Relaxed point defects in Na2MoTe4O12 (C2/c)

Each is one defect in a periodic cell, named by the atoms that it adds and removes. Nearby atoms may have rearranged, and its site needn't be the most stable one. Unless it was free, the lattice is the bulk crystal's, which may come from another functional.

One O vacancy (Mo6Na12O71Te24, charge +2), loosely relaxed in r2SCAN:
113
Lattice="-2.8698 0 10.953 8.679 -8.7125 -0.0543 8.679 8.7125 -0.0543" pbc="T T T"
Te 5.716 -4.75 0.58
Te 14.461 -1.882 0.618
O 12.685 -2.502 0.665
O 4.026 0.474 0.714
Te 5.822 1.042 0.712
O 12.653 3.303 0.664
O 11.244 5.827 0.844
O 11.239 -0.022 0.891
Te 10.034 1.517 0.945
O 11.258 -5.792 0.954
Te 10.063 -4.278 1.028
Te 1.424 -1.341 0.983
O 8.531 -5.326 1.432
O 8.491 0.603 1.376
O 8.527 6.526 1.381
O 8.676 3.762 1.502
O 8.589 -2.162 1.627
O 6.276 -0.585 1.734
O 6.314 5.214 1.704
O 6.265 -6.291 1.777
Na 12.984 1.296 2.436
Na 4.321 -1.462 2.515
Na 4.367 4.225 2.546
O 13.841 -0.932 2.622
Na 11.452 4.159 2.618
O 10.708 -3.798 2.71
O 5.061 -3.697 2.67
Mo 7.903 -0.998 2.721
O 2.043 -0.862 2.687
O 10.677 1.932 2.655
O 5.197 1.998 2.671
Mo 7.959 4.841 2.659
Na 11.538 -1.571 2.767
Mo 7.706 -6.236 3.041
Na 2.87 1.385 2.957
O 7.271 -7.781 3.645
O 9.629 5.178 3.61
O 9.454 -6.283 3.693
O 9.585 -0.628 3.653
O 7.248 3.774 3.83
O 7.118 -2.003 3.899
O 7.424 0.729 3.929
O 7.452 6.545 3.898
O 7.119 -4.946 4.138
Te 14.559 -1.32 4.31
Te 5.873 1.626 4.381
O 4.447 -5.628 4.46
Te 5.37 -3.957 4.461
O 4.7 0.074 4.512
O 4.769 5.802 4.5
O 3.308 -2.621 4.583
O 11.892 0.475 4.625
Te 10.088 0.997 4.649
O 3.271 3.254 4.614
Te 1.535 -1.968 4.718
Te 10.282 -4.702 4.847
Te 12.958 1.905 6.121
O 11.346 -3.43 6.158
O 2.6 -0.521 6.222
Te 4.503 4.741 6.223
Te 4.419 -0.97 6.254
O 11.202 2.493 6.3
O 9.852 5.688 6.348
O 9.777 -0.067 6.358
Te 8.63 4.152 6.419
Te 8.596 -1.624 6.455
Te 0.025 1.289 6.55
O 1.248 2.841 6.509
O 7.096 5.097 6.848
O 7.166 -6.495 6.894
O 7.064 -0.697 6.918
O 7.223 -3.708 7.017
O 7.267 2.059 7.016
O 7.295 7.853 6.987
O 4.896 -5.2 7.176
O 4.904 6.374 7.202
O 4.874 0.622 7.252
Na 2.916 -4.233 7.977
Na 11.604 -1.349 7.95
O 9.313 -2.033 8.139
O 12.461 0.866 8.097
Na 2.954 1.611 8.096
Mo 6.578 6.782 8.143
Mo 6.553 -4.826 8.162
O 3.816 -1.99 8.173
Mo 6.583 0.976 8.192
O 3.849 3.818 8.151
O 9.262 3.779 8.152
Na 1.517 -1.345 8.336
O 0.67 0.861 8.254
Na 10.144 1.539 8.257
Na 10.186 -4.233 8.434
O 8.18 -5.202 9.139
O 8.212 0.582 9.128
O 8.227 6.377 9.079
O 5.81 -3.782 9.334
O 5.853 2.063 9.332
O 5.846 7.869 9.275
O 5.98 -6.526 9.407
O 6.031 5.12 9.429
O 6.017 -0.693 9.452
Te 13.126 1.281 9.797
Te 4.466 -1.587 9.889
O 11.918 2.833 9.873
Te 4.481 4.218 9.877
O 3.284 5.764 9.927
O 3.289 -0.033 9.96
O 1.798 -3.431 10.086
Te 8.724 -1.082 10.136
O 10.5 -0.472 10.071
O 1.823 2.534 10.122
Te 8.673 4.714 10.055
Te 0.078 1.869 10.206

One O vacancy (Mo6Na12O71Te24, charge +1, atomic moments summing to 0.9 μB), loosely relaxed in r2SCAN:
113
Lattice="-2.8698 0 10.953 8.679 -8.7125 -0.0543 8.679 8.7125 -0.0543" pbc="T T T"
Te 5.728 -4.768 0.643
Te 14.447 -1.886 0.62
O 12.611 3.398 0.633
O 12.67 -2.5 0.675
O 4.028 0.446 0.708
Te 5.817 1.027 0.707
O 11.235 0.012 0.894
O 11.251 5.871 0.88
Te 10.098 -4.341 0.986
Te 1.399 -1.321 0.987
Te 10.037 1.554 0.958
O 2.652 2.9 0.995
O 8.609 -5.474 1.35
O 8.497 0.629 1.395
O 8.511 6.523 1.383
O 8.677 3.763 1.511
O 8.596 -2.141 1.595
O 6.279 -0.595 1.737
O 6.302 5.208 1.699
O 6.172 -6.276 1.764
Na 4.305 -1.498 2.547
Na 12.981 1.302 2.476
O 13.823 -0.92 2.61
Na 4.373 4.235 2.592
O 10.685 -3.836 2.675
O 5.12 -3.722 2.682
Mo 7.917 -1 2.708
O 1.994 -0.811 2.689
O 5.184 1.998 2.683
O 10.686 1.97 2.667
Na 11.49 4.219 2.709
Mo 7.95 4.837 2.669
Na 11.528 -1.599 2.762
Mo 7.805 -6.376 2.932
Na 2.872 1.384 2.988
O 7.432 -7.946 3.474
O 9.594 -0.623 3.645
O 9.596 5.207 3.625
O 9.596 -6.272 3.775
O 7.228 3.75 3.817
O 7.158 -2.03 3.888
O 7.414 0.716 3.939
O 7.395 6.504 3.913
O 7.278 -4.995 4.133
Te 14.525 -1.311 4.304
Te 5.608 -4.077 4.43
Te 5.869 1.622 4.389
O 4.579 -5.705 4.462
O 4.684 0.07 4.496
O 4.688 5.853 4.483
O 3.249 -2.518 4.567
O 11.895 0.46 4.618
Te 1.487 -1.904 4.726
Te 10.097 0.998 4.658
O 3.288 3.371 4.711
Te 10.209 -4.723 4.822
Te 12.981 1.883 6.127
Te 4.378 -1.001 6.207
O 2.573 -0.486 6.22
Te 4.42 4.78 6.221
O 11.318 -3.339 6.267
O 11.224 2.492 6.25
O 9.779 -0.07 6.362
Te 8.636 4.191 6.432
O 9.856 5.722 6.358
Te 8.602 -1.633 6.462
Te 0.023 1.308 6.54
O 1.202 2.888 6.543
O 7.146 -6.518 6.91
O 7.06 -0.718 6.903
O 7.115 5.132 6.878
O 7.232 -3.744 7.021
O 7.251 2.038 7.007
O 7.295 7.896 6.98
O 4.895 -5.218 7.187
O 4.866 0.59 7.225
O 4.922 6.43 7.189
Na 11.594 -1.372 7.937
Na 2.92 -4.244 8.011
O 12.426 0.869 8.108
Na 2.966 1.601 8.088
O 9.282 3.782 8.149
Mo 6.567 6.827 8.139
Mo 6.544 -4.849 8.173
O 3.799 -2 8.157
O 9.288 -2.029 8.161
O 0.675 0.865 8.244
Mo 6.554 0.958 8.174
O 3.833 3.796 8.168
Na 1.505 -1.358 8.347
Na 10.131 1.553 8.27
Na 10.182 -4.24 8.394
O 8.195 0.577 9.117
O 8.196 6.442 9.106
O 8.175 -5.223 9.159
O 5.806 -3.786 9.331
O 5.827 2.039 9.32
O 5.835 7.913 9.279
O 5.959 -6.532 9.404
O 6.002 -0.714 9.44
O 6.001 5.155 9.422
Te 13.095 1.288 9.807
Te 4.45 -1.61 9.874
O 11.894 2.837 9.878
Te 4.474 4.227 9.877
O 3.255 5.759 9.927
O 3.291 -0.04 9.957
O 1.791 -3.341 10.053
Te 8.706 -1.065 10.138
O 10.483 -0.464 10.073
O 1.838 2.49 10.11
Te 8.699 4.767 10.077
Te 0.092 1.832 10.191

One Na vacancy (Mo6Na11O72Te24, charge -1), loosely relaxed in r2SCAN:
113
Lattice="-2.8698 0 10.953 8.679 -8.7125 -0.0543 8.679 8.7125 -0.0543" pbc="T T T"
O 4.046 0.435 0.636
Te 5.777 -4.774 0.713
O 12.658 -2.45 0.705
Te 14.45 -1.9 0.657
Te 5.826 1.035 0.677
O 12.681 3.346 0.734
O 11.322 -5.656 0.861
O 11.251 0.083 0.884
O 11.195 5.862 0.875
Te 10.068 -4.172 0.971
Te 10.071 1.635 0.979
Te 1.334 -1.284 1.064
O 8.542 -5.125 1.385
O 8.527 0.722 1.413
O 8.465 6.49 1.387
O 8.697 -2.023 1.524
O 8.63 -7.883 1.556
O 8.634 3.751 1.58
O 6.307 -6.372 1.745
O 6.321 -0.582 1.708
O 6.246 5.206 1.753
Na 13.029 1.371 2.517
Na 4.245 4.03 2.504
Na 4.277 -1.38 2.564
O 13.86 -0.854 2.62
O 5.266 1.939 2.612
Mo 7.98 -6.754 2.701
O 10.701 -3.793 2.699
O 5.175 -3.75 2.674
Mo 7.975 -0.946 2.684
O 10.728 2.039 2.686
Mo 7.916 4.852 2.717
Na 11.586 -1.58 2.8
O 1.972 -0.997 2.792
Na 11.554 4.299 2.805
O 9.634 -0.584 3.634
O 9.598 -6.37 3.661
O 9.566 5.224 3.677
O 7.262 -2.041 3.825
O 7.224 -7.798 3.869
O 7.402 -5.036 3.925
O 7.182 3.794 3.875
O 7.377 6.557 3.932
O 7.422 0.709 3.954
Te 14.507 -1.259 4.332
Te 5.846 -4.154 4.38
O 13.316 -2.803 4.408
Te 5.813 1.539 4.355
O 4.684 -5.729 4.471
O 4.767 -0.085 4.467
O 11.934 0.438 4.58
Te 10.131 -4.779 4.667
O 3.221 -2.478 4.666
Te 1.449 -1.857 4.734
Te 10.16 1.02 4.678
O 3.263 3.438 4.715
Te 13.046 1.905 6.127
Te 4.311 4.807 6.142
Te 4.355 -1.098 6.179
O 11.258 2.469 6.195
O 11.243 -3.268 6.255
O 2.593 -0.463 6.265
O 9.823 -5.86 6.377
O 9.831 -0.065 6.374
Te 8.638 4.201 6.45
O 9.825 5.743 6.398
Te 8.654 -1.631 6.452
Te -0.031 1.288 6.525
O 7.094 -6.517 6.889
O 7.103 -0.73 6.871
O 7.094 5.115 6.886
O 7.238 -3.754 6.991
O 7.214 2.026 6.977
O 7.251 7.878 7.012
O 4.88 -5.214 7.208
O 4.884 0.535 7.19
O 4.891 6.431 7.199
Na 11.598 -1.349 7.983
Na 2.936 1.541 8.016
Na 2.905 -4.266 8.053
Mo 6.526 0.934 8.139
O 12.451 0.894 8.102
Mo 6.52 6.783 8.149
Mo 6.568 -4.849 8.167
O 3.77 -2.069 8.171
O 9.295 -2.029 8.168
O 0.635 0.88 8.229
O 3.767 3.775 8.156
O 9.276 3.763 8.16
Na 10.164 -4.262 8.298
Na 10.146 1.556 8.27
Na 1.482 -1.346 8.368
O 8.192 -5.223 9.089
O 8.189 0.59 9.09
O 8.185 6.392 9.1
O 5.835 -3.775 9.326
O 5.805 2.008 9.301
O 5.83 7.851 9.337
O 5.973 -6.522 9.419
O 6.004 -0.753 9.4
O 5.971 5.093 9.407
Te 13.103 1.301 9.814
Te 4.45 -1.635 9.864
O 3.305 -0.064 9.917
Te 4.427 4.185 9.859
O 3.241 -5.855 9.954
O 3.237 5.737 9.954
O 1.788 -3.336 10.125
Te 8.712 -1.015 10.137
O 10.487 -0.424 10.053
O 1.835 2.515 10.103
Te 8.686 4.795 10.139
Te 0.08 1.883 10.264

One Te vacancy (Mo6Na12O72Te23, charge -4), loosely relaxed in r2SCAN:
113
Lattice="-2.8698 0 10.953 8.679 -8.7125 -0.0543 8.679 8.7125 -0.0543" pbc="T T T"
Te 5.65 1.138 0.417
Te 14.468 -1.945 0.605
Te 5.79 -4.775 0.717
O 12.686 -2.51 0.743
O 4.019 0.331 0.691
O 12.668 3.41 0.741
O 2.573 -2.789 0.948
O 11.31 0.034 0.882
Te 10.174 -4.338 1.04
Te 1.394 -1.211 1.016
Te 10.092 1.566 0.992
O 2.682 3.004 1.229
O 8.79 -2.052 1.447
O 8.567 0.659 1.441
O 8.551 6.543 1.41
O 8.516 -5.15 1.479
O 8.663 -7.899 1.596
O 8.731 3.787 1.559
O 6.281 -6.38 1.73
O 6.407 -0.866 1.743
O 6.328 5.198 1.739
Na 4.343 -1.488 2.399
Na 4.313 4.191 2.544
O 5.225 -3.743 2.635
Mo 7.929 -1.1 2.616
O 13.894 -0.89 2.599
Na 2.929 1.348 2.649
Na 13.06 1.35 2.614
Mo 7.983 -6.745 2.703
O 2.063 -0.847 2.73
O 10.772 2.008 2.673
Mo 7.995 4.871 2.694
O 10.62 -3.714 2.817
Na 11.575 -1.583 2.798
O 5.172 2.078 2.773
Na 11.6 4.242 2.851
O 9.595 -6.389 3.691
O 9.652 -0.694 3.67
O 9.635 5.255 3.657
O 7.147 -7.796 3.824
O 7.392 -2.255 3.866
O 7.406 0.601 3.905
O 7.3 3.795 3.862
O 7.414 6.559 3.935
O 7.374 -5.097 3.997
Te 14.525 -1.278 4.323
O 4.639 -5.648 4.442
Te 5.882 -4.085 4.373
O 4.704 -0.031 4.446
Te 5.882 1.532 4.381
O 4.693 5.858 4.436
O 3.241 -2.474 4.628
O 11.945 0.355 4.576
Te 10.11 -4.705 4.672
Te 10.15 0.861 4.679
O 3.214 3.396 4.71
Te 1.481 -1.833 4.751
Te 13.032 2.046 6.134
O 11.248 -3.292 6.178
Te 4.372 -1.092 6.157
O 2.596 -0.471 6.183
O 11.202 2.46 6.175
Te 4.325 4.769 6.151
O 9.811 -5.795 6.424
O 9.832 -0.179 6.401
Te 8.656 4.21 6.44
O 9.825 5.785 6.382
Te 8.598 -1.759 6.468
Te -0.094 1.402 6.594
O 7.108 -0.725 6.839
O 7.096 5.094 6.844
O 7.068 -6.321 7.01
O 7.069 -3.536 6.975
O 7.299 2.001 7.031
O 7.169 7.814 7.027
O 4.767 -5.094 7.156
O 4.894 0.552 7.155
O 4.837 6.402 7.17
Na 11.541 -1.351 7.906
Na 2.877 1.53 8.012
Na 2.903 -4.207 8.097
O 3.719 -1.998 8.118
Mo 6.543 0.891 8.136
O 12.419 0.894 8.11
O 3.774 3.763 8.1
O 9.253 -2.096 8.202
O 0.64 0.868 8.173
Na 10.126 1.549 8.211
O 9.285 3.807 8.162
Mo 6.449 6.744 8.194
Mo 6.561 -4.68 8.253
Na 10.131 -4.463 8.531
Na 1.427 -1.22 8.507
O 8.199 0.518 9.106
O 8.146 6.412 9.128
O 8.018 -4.779 9.165
O 5.553 -3.657 9.322
O 5.807 1.964 9.287
O 5.92 5.072 9.31
O 5.738 7.83 9.348
O 5.903 -6.392 9.414
O 5.987 -0.782 9.359
Te 4.429 -1.67 9.836
O 3.263 -0.059 9.807
Te 13.096 1.351 9.794
O 11.815 2.831 9.903
Te 4.393 4.063 9.851
O 10.488 -0.539 10.047
O 3.179 5.62 9.957
O 1.783 -3.288 10.111
Te 8.698 -1.097 10.149
O 2.498 2.584 10.145
Te 8.694 4.831 10.163

One Te vacancy (Mo6Na12O72Te23, charge -3, atomic moments summing to 0.8 μB), loosely relaxed in r2SCAN:
113
Lattice="-2.8698 0 10.953 8.679 -8.7125 -0.0543 8.679 8.7125 -0.0543" pbc="T T T"
Te 14.469 -1.913 0.615
Te 5.59 0.941 0.574
Te 5.79 -4.791 0.718
O 12.687 -2.485 0.727
O 12.666 3.394 0.717
O 3.941 0.193 0.808
O 2.567 -2.812 0.945
O 11.253 0.038 0.869
Te 10.157 -4.364 1.03
Te 1.397 -1.23 1.02
Te 10.075 1.605 0.972
O 2.653 2.97 1.24
O 8.697 -2.007 1.419
O 8.51 0.744 1.413
O 8.543 6.529 1.391
O 8.496 -5.155 1.483
O 8.652 -7.903 1.607
O 8.733 3.791 1.551
O 6.271 -6.396 1.733
O 6.343 -0.672 1.748
O 6.326 5.219 1.731
Na 4.324 -1.549 2.486
Na 4.324 4.168 2.457
O 5.201 -3.773 2.643
Mo 7.961 -1.019 2.628
O 13.886 -0.904 2.614
Na 13.043 1.333 2.586
O 5.245 1.995 2.603
Mo 7.97 -6.753 2.714
Na 2.861 1.328 2.705
O 10.758 2.019 2.658
Mo 7.989 4.872 2.687
O 10.605 -3.691 2.784
Na 11.576 -1.57 2.785
O 2.03 -0.882 2.752
Na 11.574 4.24 2.817
O 9.623 -0.64 3.598
O 9.585 -6.391 3.697
O 9.624 5.241 3.658
O 7.142 -7.805 3.844
O 7.327 -2.151 3.81
O 7.266 3.787 3.834
O 7.427 6.561 3.927
O 7.362 -5.091 3.997
O 7.421 0.656 3.954
Te 14.541 -1.281 4.329
Te 5.867 1.564 4.322
O 4.627 -5.7 4.439
Te 5.83 -4.147 4.385
O 4.699 0.013 4.43
O 11.929 0.321 4.536
O 4.73 5.826 4.451
O 3.238 -2.476 4.629
O 3.238 3.388 4.647
Te 10.136 -4.709 4.658
Te 1.474 -1.844 4.748
Te 10.173 0.914 4.683
Te 4.346 4.773 6.146
O 11.264 -3.304 6.163
Te 4.358 -1.064 6.161
O 2.585 -0.454 6.173
Te 13.053 1.987 6.154
O 11.209 2.383 6.152
O 9.842 -5.772 6.423
O 9.822 -0.168 6.364
Te 8.657 4.203 6.435
O 9.838 5.761 6.386
Te 8.586 -1.738 6.452
Te -0.038 1.413 6.614
O 7.09 -0.726 6.85
O 7.1 5.098 6.839
O 7.083 -3.554 6.949
O 7.098 -6.331 7.014
O 7.256 2.007 6.985
O 7.194 7.83 7.005
O 4.772 -5.134 7.14
O 4.872 0.567 7.171
O 4.854 6.395 7.171
Na 11.557 -1.347 7.907
Na 2.913 -4.201 8.082
O 3.714 -1.963 8.109
Mo 6.537 0.91 8.125
O 12.453 0.907 8.097
O 9.289 3.78 8.149
Mo 6.594 -4.693 8.23
O 9.267 -2.082 8.168
O 0.685 0.906 8.208
Na 2.924 1.522 8.164
Na 10.142 1.544 8.247
O 3.747 3.75 8.185
Mo 6.488 6.758 8.174
Na 10.151 -4.371 8.478
Na 1.436 -1.221 8.504
O 8.047 -4.759 9.148
O 8.19 0.534 9.086
O 8.165 6.412 9.113
O 5.56 -3.652 9.275
O 5.824 1.988 9.285
O 5.96 5.084 9.321
O 5.766 7.841 9.324
O 5.934 -6.38 9.421
O 5.977 -0.77 9.375
Te 4.464 -1.733 9.829
Te 13.129 1.358 9.793
O 3.248 -0.12 9.925
O 11.839 2.827 9.899
Te 4.447 4.122 9.883
O 10.48 -0.496 10.04
O 3.213 5.668 9.967
O 1.795 -3.296 10.101
Te 8.698 -1.074 10.14
Te 8.709 4.82 10.154
O 2.55 2.478 10.432

One Mo vacancy (Mo5Na12O72Te24, charge -6), loosely relaxed in r2SCAN:
113
Lattice="-2.8698 0 10.953 8.679 -8.7125 -0.0543 8.679 8.7125 -0.0543" pbc="T T T"
O 12.769 3.383 0.475
Te 5.662 1.042 0.626
Te 5.995 -4.989 0.745
O 11.208 -5.719 0.75
O 12.68 -2.343 0.751
Te 14.493 -1.804 0.798
O 3.953 0.336 0.807
Te 10.031 -4.129 0.875
Te 1.213 -1.16 0.876
O 11.255 0.056 0.939
O 0.591 0.588 0.926
O 2.816 -2.989 1.038
Te 10.174 1.668 1.026
O 8.464 -4.994 1.161
O 6.255 -6.654 1.447
O 8.365 6.565 1.39
O 8.68 -1.937 1.523
O 8.592 0.825 1.474
O 8.71 3.828 1.561
O 6.329 -0.547 1.677
O 6.239 5.243 1.783
Na 4.268 -1.616 2.369
Na 2.318 1.306 2.429
O 10.666 -3.863 2.614
O 5.077 2.087 2.646
Na 4.243 4.268 2.584
O 1.936 -0.992 2.68
O 13.987 -0.992 2.686
Mo 7.96 -0.864 2.683
O 10.84 2.084 2.723
Mo 7.963 4.931 2.681
O 5.255 -3.87 2.755
Na 11.678 4.262 2.775
Na 13.61 1.305 2.939
Na 11.655 -1.614 2.999
O 9.687 5.243 3.582
O 9.589 -0.548 3.692
O 7.237 -1.938 3.841
O 7.213 3.833 3.804
O 9.669 -6.654 3.917
O 7.327 0.826 3.892
O 7.564 6.572 3.964
O 7.456 -4.998 4.216
O 13.104 -2.989 4.327
Te 5.746 1.671 4.342
O 4.664 0.06 4.43
O 15.324 0.589 4.444
Te 5.888 -4.133 4.495
Te 14.713 -1.164 4.488
O 4.713 -5.722 4.619
Te 9.926 -4.99 4.622
O 3.244 -2.341 4.616
Te 1.429 -1.804 4.567
O 11.968 0.333 4.559
Te 10.26 1.04 4.742
O 3.152 3.384 4.896
Te 4.169 4.844 6.025
Te 4.306 -1.003 6.128
Te 13.159 1.825 6.208
O 11.317 2.321 6.19
O 2.583 -0.342 6.304
O 9.831 5.778 6.286
O 11.18 -3.139 6.394
O 9.879 -0.052 6.433
Te -0.193 1.273 6.394
Te 8.682 4.213 6.403
O 9.589 -5.81 6.455
Te 8.71 -1.624 6.469
O 6.959 -6.519 6.901
O 7.15 -0.723 6.898
O 7.139 5.075 6.921
O 7.238 -3.749 7.02
O 7.229 2.027 6.993
O 7.25 7.85 6.969
O 4.899 0.596 7.176
O 4.933 6.451 7.189
O 4.839 -5.228 7.27
Na 2.806 1.546 7.918
O 9.425 3.671 8.005
Na 2.913 -4.249 8.111
O 3.767 -2.036 8.121
Na 11.68 -1.388 8.071
O 0.475 0.881 8.146
Mo 6.524 -4.846 8.162
Na 10.139 -4.251 8.211
O 9.284 -2.038 8.2
Na 1.372 -1.388 8.249
O 12.578 0.881 8.176
Mo 6.526 0.96 8.161
Mo 6.527 6.761 8.159
O 3.626 3.67 8.315
Na 10.246 1.546 8.403
O 8.21 -5.225 9.052
O 8.155 0.595 9.145
O 8.12 6.447 9.129
O 5.808 -3.748 9.305
O 5.826 2.028 9.329
O 5.808 7.851 9.349
O 6.09 -6.516 9.429
O 5.903 -0.723 9.423
O 5.913 5.075 9.393
O 3.46 -5.811 9.866
O 1.872 -3.141 9.927
Te 4.342 -1.622 9.851
O 3.175 -0.048 9.887
Te 13.244 1.272 9.93
Te 4.371 4.214 9.915
O 10.469 -0.344 10.019
O 3.222 5.779 10.032
Te -0.108 1.829 10.116
O 1.733 2.326 10.132
Te 8.746 -1.005 10.193
Te 8.881 4.843 10.295

One Mo vacancy (Mo5Na12O72Te24, charge -5, atomic moments summing to 0.8 μB), loosely relaxed in r2SCAN:
113
Lattice="-2.8698 0 10.953 8.679 -8.7125 -0.0543 8.679 8.7125 -0.0543" pbc="T T T"
O 12.782 3.38 0.486
Te 5.688 1.059 0.638
O 12.647 -2.428 0.677
Te 14.448 -1.863 0.695
O 11.238 -5.712 0.778
Te 6.018 -5.001 0.806
O 3.959 0.378 0.777
Te 10.022 -4.138 0.883
Te 1.209 -1.179 0.92
O 11.243 0.026 0.925
O 0.662 0.592 0.954
Te 10.173 1.645 1.015
O 2.855 -2.993 1.069
O 8.485 -5.037 1.194
O 6.221 -6.648 1.535
O 8.675 -1.95 1.526
O 8.588 0.814 1.475
O 8.698 3.826 1.503
O 8.336 6.603 1.487
O 6.321 -0.542 1.686
O 6.224 5.213 1.736
Na 4.291 -1.621 2.394
Na 2.379 1.291 2.453
O 10.672 -3.836 2.619
O 13.865 -1.024 2.616
O 5.084 2.064 2.643
Na 4.246 4.249 2.591
Mo 7.955 4.906 2.64
O 1.964 -0.999 2.705
Mo 7.952 -0.875 2.687
O 10.859 2.063 2.706
O 5.269 -3.888 2.764
Na 11.675 4.272 2.819
Na 11.554 -1.59 2.878
Na 13.412 1.292 2.868
O 9.624 5.248 3.592
O 9.582 -0.557 3.692
O 7.233 -1.95 3.846
O 7.2 3.812 3.766
O 7.34 0.814 3.901
O 1.084 2.123 3.958
O 7.435 6.53 4.016
O 7.467 -5.043 4.233
Te 5.758 1.659 4.342
O 13.211 -2.874 4.385
Te 14.557 -1.266 4.371
O 4.677 0.046 4.431
Te 5.905 -4.166 4.503
O 15.079 0.531 4.467
O 4.701 -5.74 4.614
Te 9.98 -4.929 4.598
O 3.238 -2.387 4.613
Te 1.445 -1.811 4.591
O 11.955 0.313 4.58
Te 10.246 1.031 4.749
O 3.227 3.532 4.818
Te 4.318 -1.02 6.128
Te 4.226 4.858 6.15
Te 13.153 1.833 6.204
O 11.311 2.32 6.188
O 2.579 -0.373 6.259
O 9.838 5.776 6.304
O 11.229 -3.122 6.411
O 9.847 -0.047 6.43
Te -0.124 1.338 6.411
Te 8.684 4.215 6.412
O 9.685 -5.783 6.457
Te 8.68 -1.624 6.464
O 7.01 -6.488 6.909
O 7.123 -0.727 6.893
O 7.145 5.09 6.942
O 7.24 -3.728 7.037
O 7.21 2.022 6.987
O 7.269 7.882 6.961
O 4.88 0.585 7.177
O 4.945 6.48 7.15
O 4.847 -5.222 7.269
Na 11.683 -1.35 8.032
Na 2.83 1.533 7.953
O 9.424 3.666 8.01
Na 2.916 -4.246 8.132
O 3.768 -2.015 8.117
O 0.543 0.888 8.125
Mo 6.529 -4.838 8.175
Na 10.154 -4.233 8.235
O 9.273 -2.027 8.193
O 12.543 0.887 8.2
Mo 6.514 0.957 8.157
O 3.672 3.688 8.242
Mo 6.588 6.797 8.153
Na 1.391 -1.382 8.26
Na 10.24 1.549 8.404
O 8.215 -5.196 9.077
O 8.154 0.591 9.129
O 8.128 6.481 9.128
O 5.801 -3.747 9.319
O 5.813 2.036 9.32
O 5.81 7.865 9.325
O 6.089 -6.516 9.418
O 5.907 -0.716 9.423
O 5.909 5.096 9.398
O 3.46 -5.822 9.909
O 1.891 -3.13 9.945
Te 4.343 -1.614 9.852
O 3.191 -0.031 9.895
Te 13.244 1.277 9.929
Te 4.391 4.187 9.882
O 10.451 -0.396 10.029
O 3.205 5.747 9.971
O 1.762 2.37 10.133
Te 8.707 -1.031 10.157
Te -0.075 1.86 10.151
Te 8.924 4.824 10.335

One interstitial O atom (Mo6Na12O73Te24, charge -2), loosely relaxed in r2SCAN:
115
Lattice="-2.8698 0 10.953 8.679 -8.7125 -0.0543 8.679 8.7125 -0.0543" pbc="T T T"
Te 5.618 1.176 0.413
O 3.618 0.377 0.541
Te 14.442 -1.951 0.607
Te 5.661 -4.793 0.732
O 12.691 -2.589 0.753
O 12.601 3.299 0.838
O 11.033 -5.932 0.935
O 2.579 -2.731 0.91
O 11.245 0.026 0.862
Te 10.004 -4.243 1.042
Te 1.374 -1.216 1.032
Te 9.967 1.496 0.989
O 8.466 0.518 1.4
O 8.533 6.526 1.404
O 8.647 -7.813 1.616
O 8.432 -5.052 1.574
O 8.838 -2.193 1.585
O 8.873 3.844 1.643
O 6.364 -1.053 1.733
O 6.361 5.167 1.742
O 6.262 -6.41 1.797
Na 4.275 -1.578 2.496
Na 12.963 1.335 2.546
Mo 7.87 -1.155 2.641
Na 4.382 4.306 2.61
O 10.782 -3.923 2.718
O 5.154 -3.758 2.724
Na 11.509 -1.632 2.714
O 13.804 -0.888 2.676
O 10.629 1.896 2.704
O 5.106 2.142 2.706
Mo 7.988 4.887 2.703
Mo 7.89 -6.747 2.757
O 2.015 -0.846 2.764
Na 11.479 4.182 2.751
Na 2.848 1.385 2.883
O 9.65 -0.67 3.694
O 9.662 5.315 3.707
O 9.575 -6.397 3.752
O 7.344 0.6 3.817
O 7.193 -7.852 3.909
O 7.329 3.769 3.863
O 7.412 6.575 3.89
O 7.358 -2.219 3.954
O 7.33 -5.126 4.073
Te 14.519 -1.299 4.35
Te 5.875 1.617 4.311
Te 5.817 -4.131 4.438
O 4.641 0.091 4.405
O 4.583 -5.672 4.504
O 4.698 5.81 4.477
O 3.267 -2.297 4.681
Te 1.451 -1.78 4.737
O 11.908 0.542 4.689
Te 10.06 0.914 4.652
Te 10.117 -4.807 4.769
O 3.23 3.337 4.815
Te 4.36 -0.964 6.111
Te 12.946 1.977 6.144
Te 4.366 4.815 6.221
O 11.285 -3.301 6.321
O 2.628 -0.294 6.299
O 11.215 2.618 6.332
O 1.24 -2.884 6.436
O 9.842 -0.15 6.405
Te 8.717 4.28 6.378
O 9.759 -5.823 6.467
Te 8.683 -1.724 6.473
Te -0.117 1.283 6.586
O 7.171 5.23 6.636
O 7.509 1.919 6.829
O 7.134 -0.807 6.897
O 7.393 7.904 6.935
O 7.03 -6.542 7.042
O 7.259 -3.755 7.021
O 5.003 0.686 7.117
O 4.924 6.524 7.11
O 4.888 -5.132 7.237
Na 11.588 -1.348 7.94
Na 2.958 1.62 7.914
Mo 6.666 0.981 8.026
Na 2.914 -4.206 8.064
O 3.814 -1.998 8.146
Mo 6.551 6.856 8.109
Mo 6.53 -4.781 8.227
O 9.306 -2.089 8.222
O 12.38 0.872 8.158
Na 10.114 1.643 8.22
O 9.229 3.912 8.162
Na 1.548 -1.242 8.291
O 0.621 0.889 8.259
O 3.875 3.78 8.294
Na 10.204 -4.313 8.518
O 8.32 6.535 9.05
O 8.288 0.519 9.064
O 6.143 2.218 9.11
O 6.196 5.225 9.059
O 8.101 -5.209 9.198
O 5.881 7.99 9.238
O 5.825 -3.627 9.341
O 5.972 -0.565 9.411
O 5.808 -6.374 9.543
Te 4.452 -1.521 9.836
O 3.179 0.011 9.774
Te 13.007 1.307 9.859
O 11.751 2.795 9.939
Te 4.678 4.207 9.935
Te 8.655 4.91 10.044
O 3.25 5.665 9.993
Te 8.696 -1.075 10.109
O 10.506 -0.56 10.119
O 1.816 -3.386 10.174
O 1.586 2.35 10.241
Te -0.238 1.688 10.28
O 3.967 2.54 10.813
